Relaxed structures: P63/mmc C(0001) on I41/amd YVO4(100)

17 cells of C(0001) on 2 of YVO4(100), with [5-4-10] along [001]; the film is strained by +4.3% and −3.6% in the plane and +0.1% along its normal. The learned potential PET-MAD placed the film on the substrate, for up to three pairs of terminations. DFT then relaxed up to 6 Å on each side of the interface, with the rest of the substrate held and the rest of the film rigid, and the same atoms of each slab alone.

The interface (C136O96V24Y24), relaxed in r2SCAN+rVV10:
280
Lattice="6.2837 0 0 0 14.2078 0 0 0 48" pbc="T T F"
O 5.119 3.547 7.15
O 5.119 10.651 7.15
O 5.881 0.001 7.151
O 5.881 7.105 7.151
O 3.581 1.297 8.285
O 1.136 2.249 8.283
V 6.276 3.55 8.336
O 1.136 4.851 8.278
O 3.584 5.801 8.282
V 4.726 7.101 8.338
O 3.581 8.401 8.285
O 1.136 9.353 8.283
V 6.276 10.654 8.336
O 1.136 11.954 8.278
O 3.584 12.904 8.282
V 4.726 14.205 8.338
Y 3.182 3.549 8.475
Y 1.534 7.101 8.475
Y 3.182 10.652 8.475
Y 1.534 14.205 8.475
O 5.217 3.552 9.714
O 5.785 7.098 9.715
O 5.217 10.656 9.714
O 5.785 14.202 9.715
O 2.678 3.553 10.652
O 2.038 7.1 10.653
O 2.678 10.656 10.652
O 2.038 14.204 10.653
Y 6.272 -0.001 11.94
Y 4.727 3.552 11.938
Y 6.272 7.103 11.94
Y 4.727 10.656 11.938
V 3.14 0 11.964
O 4.229 1.308 11.966
O 0.488 2.243 11.967
V 1.575 3.552 11.963
O 0.484 4.859 11.968
O 4.228 5.795 11.972
V 3.14 7.104 11.964
O 4.229 8.412 11.966
O 0.488 9.347 11.967
V 1.575 10.656 11.963
O 0.484 11.963 11.968
O 4.228 12.899 11.972
O 2.048 0 13.268
O 2.665 3.552 13.268
O 2.048 7.104 13.268
O 2.665 10.656 13.268
O 5.807 0 14.193
O 5.189 3.552 14.193
O 5.807 7.104 14.193
O 5.189 10.656 14.193
Y 1.571 0 15.507
V 4.713 0 15.507
O 3.619 1.313 15.507
O 1.094 2.239 15.507
V 0 3.552 15.507
Y 3.142 3.552 15.507
O 1.094 4.865 15.507
O 3.619 5.79 15.507
Y 1.571 7.104 15.507
V 4.713 7.104 15.507
O 3.619 8.417 15.507
O 1.094 9.342 15.507
V 0 10.656 15.507
Y 3.142 10.656 15.507
O 1.094 11.969 15.507
O 3.619 12.894 15.507
O 5.807 0 16.82
O 5.189 3.552 16.82
O 5.807 7.104 16.82
O 5.189 10.656 16.82
O 2.048 0 17.745
O 2.665 3.552 17.745
O 2.048 7.104 17.745
O 2.665 10.656 17.745
Y 0 0 19.059
V 3.142 0 19.059
O 4.236 1.313 19.059
O 0.477 2.239 19.059
V 1.571 3.552 19.059
Y 4.713 3.552 19.059
O 0.477 4.865 19.059
O 4.236 5.79 19.059
Y 0 7.104 19.059
V 3.142 7.104 19.059
O 4.236 8.417 19.059
O 0.477 9.342 19.059
V 1.571 10.656 19.059
Y 4.713 10.656 19.059
O 0.477 11.969 19.059
O 4.236 12.894 19.059
O 2.048 0 20.372
O 2.665 3.552 20.372
O 2.048 7.104 20.372
O 2.665 10.656 20.372
O 5.807 0 21.297
O 5.189 3.552 21.297
O 5.807 7.104 21.297
O 5.189 10.656 21.297
Y 1.583 0 22.617
V 4.718 0 22.606
O 3.631 1.312 22.597
O 1.083 2.241 22.598
Y 3.13 3.552 22.616
V 6.279 3.552 22.605
O 1.081 4.864 22.599
O 3.631 5.793 22.6
Y 1.583 7.105 22.617
V 4.717 7.105 22.605
O 3.63 8.416 22.596
O 1.082 9.345 22.598
Y 3.13 10.656 22.617
V 6.279 10.656 22.606
O 1.081 11.968 22.6
O 3.631 12.897 22.601
O 5.817 0.004 23.921
O 5.181 3.549 23.92
O 5.816 7.108 23.921
O 5.18 10.653 23.922
O 2.084 0.009 24.835
O 2.63 3.55 24.833
O 2.084 7.11 24.834
O 2.628 10.651 24.834
Y 0.033 0.004 26.104
Y 4.682 3.554 26.102
Y 0.029 7.107 26.103
Y 4.68 10.658 26.105
V 3.131 0.002 26.213
V 1.583 3.558 26.211
V 3.13 7.104 26.213
V 1.582 10.66 26.213
O 4.27 1.307 26.285
O 0.446 2.251 26.283
O 0.44 4.859 26.269
O 4.272 5.802 26.272
O 4.266 8.41 26.285
O 0.443 9.355 26.288
O 0.442 11.963 26.267
O 4.271 12.906 26.267
O 2.741 3.569 27.396
O 1.97 7.092 27.397
O 2.742 10.671 27.399
O 1.972 14.2 27.397
C 3.916 0.438 30.115
C 0.335 0.99 30.09
C 1.697 1.276 30.138
C 4.396 1.823 30.107
C 5.76 2.11 30.083
C 2.182 2.659 30.146
C 3.545 2.948 30.134
C 6.248 3.494 30.09
C 1.33 3.782 30.123
C 4.025 4.334 30.113
C 5.391 4.618 30.084
C 1.813 5.167 30.13
C 3.174 5.458 30.121
C 5.882 6.003 30.084
C 0.962 6.291 30.121
C 3.658 6.841 30.112
C 5.024 7.126 30.079
C 1.444 7.675 30.144
C 2.805 7.963 30.145
C 5.51 8.512 30.078
C 0.591 8.796 30.11
C 3.287 9.347 30.135
C 4.651 9.633 30.085
C 1.074 10.181 30.128
C 5.139 11.018 30.068
C 0.222 11.305 30.089
C 2.919 11.854 30.138
C 4.282 12.14 30.09
C 0.709 12.688 30.101
C 2.07 12.978 30.139
C 4.771 13.524 30.078
C 6.137 13.811 30.071
C 2.552 0.155 30.154
C 2.436 10.47 30.157
C 1.304 0.004 33.45
C 4.007 0.554 33.447
C 5.37 0.842 33.444
C 5.854 2.227 33.445
C 0.936 2.513 33.45
C 3.636 3.062 33.448
C 5 3.349 33.444
C 1.421 3.898 33.449
C 2.785 4.186 33.449
C 5.485 4.733 33.44
C 0.566 5.02 33.446
C 3.266 5.57 33.446
C 4.631 5.857 33.442
C 1.05 6.403 33.447
C 2.413 6.694 33.448
C 5.116 7.241 33.441
C 0.196 7.527 33.446
C 2.9 8.076 33.447
C 4.263 8.365 33.443
C 0.679 8.911 33.448
C 2.045 9.198 33.45
C 4.746 9.749 33.444
C 6.109 10.035 33.441
C 3.891 10.87 33.447
C 0.31 11.419 33.446
C 1.673 11.707 33.45
C 4.373 12.255 33.447
C 5.738 12.541 33.442
C 6.223 13.925 33.445
C 1.788 1.388 33.45
C 3.153 1.678 33.45
C 2.526 10.584 33.453
C 2.158 13.09 33.451
C 3.52 13.379 33.45
C 2.515 0.159 36.792
C 3.878 0.446 36.792
C 0.298 0.994 36.792
C 1.661 1.282 36.792
C 4.364 1.83 36.792
C 5.726 2.118 36.792
C 2.146 2.666 36.792
C 3.509 2.954 36.792
C 6.212 3.502 36.792
C 1.291 3.789 36.792
C 3.994 4.337 36.792
C 5.357 4.625 36.792
C 1.776 5.173 36.792
C 3.139 5.461 36.792
C 5.842 6.009 36.792
C 0.921 6.296 36.792
C 3.624 6.845 36.792
C 4.987 7.132 36.792
C 1.407 7.68 36.792
C 2.769 7.968 36.792
C 5.473 8.516 36.792
C 0.552 8.804 36.792
C 3.255 9.352 36.792
C 4.618 9.639 36.792
C 1.037 10.188 36.792
C 2.4 10.475 36.792
C 5.103 11.023 36.792
C 0.182 11.311 36.792
C 2.885 11.859 36.792
C 4.248 12.147 36.792
C 0.667 12.695 36.792
C 2.03 12.982 36.792
C 4.733 13.531 36.792
C 6.096 13.818 36.792
C 3.944 0.505 40.369
C 5.307 0.792 40.369
C 1.726 1.34 40.369
C 3.089 1.628 40.369
C 5.792 2.176 40.369
C 0.871 2.464 40.369
C 3.574 3.012 40.369
C 4.937 3.3 40.369
C 1.356 3.848 40.369
C 2.72 4.136 40.369
C 5.422 4.683 40.369
C 0.502 4.971 40.369
C 3.204 5.519 40.369
C 4.568 5.807 40.369
C 0.987 6.355 40.369
C 2.35 6.643 40.369
C 5.053 7.191 40.369
C 0.132 7.478 40.369
C 2.835 8.026 40.369
C 4.198 8.314 40.369
C 0.617 8.862 40.369
C 1.98 9.15 40.369
C 4.683 9.698 40.369
C 6.046 9.986 40.369
C 2.465 10.534 40.369
C 3.828 10.822 40.369
C 0.247 11.369 40.369
C 1.611 11.657 40.369
C 4.313 12.205 40.369
C 5.676 12.493 40.369
C 2.096 13.041 40.369
C 3.459 13.329 40.369
C 6.162 13.877 40.369
C 1.241 14.165 40.369

The strained slab of P63/mmc C(0001) alone (C136), relaxed in r2SCAN+rVV10:
136
Lattice="6.2837 0 0 0 14.2078 0 0 0 24" pbc="T T F"
C 2.616 0.2 6.967
C 3.982 0.483 6.964
C 0.4 1.037 6.967
C 1.765 1.323 6.967
C 4.465 1.87 6.965
C 5.83 2.16 6.968
C 2.246 2.708 6.963
C 3.612 2.993 6.966
C 0.03 3.544 6.966
C 1.394 3.831 6.964
C 4.096 4.378 6.967
C 5.46 4.666 6.965
C 1.876 5.215 6.965
C 3.24 5.498 6.968
C 5.942 6.051 6.963
C 1.024 6.339 6.967
C 3.723 6.883 6.965
C 5.089 7.174 6.964
C 1.505 7.725 6.968
C 2.871 8.007 6.965
C 5.573 8.559 6.966
C 0.652 8.846 6.968
C 3.355 9.391 6.964
C 4.718 9.679 6.967
C 1.137 10.229 6.964
C 2.503 10.513 6.965
C 5.204 11.064 6.968
C 0.286 11.354 6.964
C 2.985 11.899 6.967
C 4.349 12.187 6.968
C 0.77 12.739 6.965
C 2.133 13.022 6.968
C 4.838 13.57 6.964
C 6.2 13.86 6.966
C 1.354 0.044 10.342
C 4.057 0.593 10.343
C 5.422 0.875 10.344
C 1.84 1.429 10.343
C 3.204 1.718 10.343
C 5.902 2.261 10.344
C 0.983 2.549 10.345
C 3.688 3.102 10.343
C 5.051 3.387 10.344
C 1.469 3.933 10.344
C 2.832 4.223 10.346
C 5.536 4.77 10.342
C 0.615 5.055 10.343
C 3.317 5.606 10.344
C 4.681 5.893 10.344
C 1.099 6.44 10.343
C 2.462 6.728 10.341
C 5.166 7.278 10.345
C 0.246 7.565 10.344
C 2.947 8.113 10.343
C 4.312 8.402 10.344
C 0.731 8.947 10.345
C 2.093 9.238 10.345
C 4.795 9.787 10.343
C 6.16 10.07 10.344
C 2.579 10.622 10.345
C 3.941 10.909 10.345
C 0.36 11.455 10.343
C 1.723 11.743 10.344
C 4.427 12.292 10.344
C 5.791 12.577 10.343
C 2.208 13.128 10.344
C 3.572 13.416 10.343
C 6.275 13.96 10.344
C 2.616 0.214 13.736
C 3.979 0.502 13.736
C 0.398 1.05 13.736
C 1.761 1.338 13.736
C 4.464 1.886 13.736
C 5.827 2.174 13.736
C 2.246 2.722 13.736
C 3.609 3.009 13.736
C 0.028 3.557 13.736
C 1.391 3.845 13.736
C 4.094 4.393 13.736
C 5.457 4.681 13.736
C 1.877 5.229 13.736
C 3.239 5.516 13.736
C 5.942 6.065 13.736
C 1.022 6.352 13.736
C 3.725 6.9 13.736
C 5.088 7.188 13.736
C 1.507 7.736 13.736
C 2.87 8.024 13.736
C 5.573 8.572 13.736
C 0.652 8.86 13.736
C 3.355 9.408 13.736
C 4.718 9.695 13.736
C 1.137 10.243 13.736
C 2.5 10.531 13.736
C 5.203 11.079 13.736
C 0.282 11.367 13.736
C 2.985 11.915 13.736
C 4.348 12.203 13.736
C 0.768 12.751 13.736
C 2.131 13.038 13.736
C 4.834 13.586 13.736
C 6.197 13.874 13.736
C 1.341 0.012 17.314
C 4.044 0.56 17.314
C 5.407 0.848 17.314
C 1.826 1.396 17.314
C 3.189 1.684 17.314
C 5.892 2.232 17.314
C 0.972 2.52 17.314
C 3.675 3.068 17.314
C 5.038 3.356 17.314
C 1.457 3.903 17.314
C 2.82 4.191 17.314
C 5.523 4.739 17.314
C 0.602 5.027 17.314
C 3.305 5.575 17.314
C 4.668 5.863 17.314
C 1.087 6.411 17.314
C 2.45 6.699 17.314
C 5.153 7.246 17.314
C 0.232 7.534 17.314
C 2.935 8.082 17.314
C 4.298 8.37 17.314
C 0.717 8.918 17.314
C 2.081 9.206 17.314
C 4.783 9.754 17.314
C 6.147 10.041 17.314
C 2.566 10.589 17.314
C 3.929 10.877 17.314
C 0.348 11.425 17.314
C 1.711 11.713 17.314
C 4.414 12.261 17.314
C 5.777 12.549 17.314
C 2.196 13.097 17.314
C 3.559 13.384 17.314
C 6.262 13.932 17.314
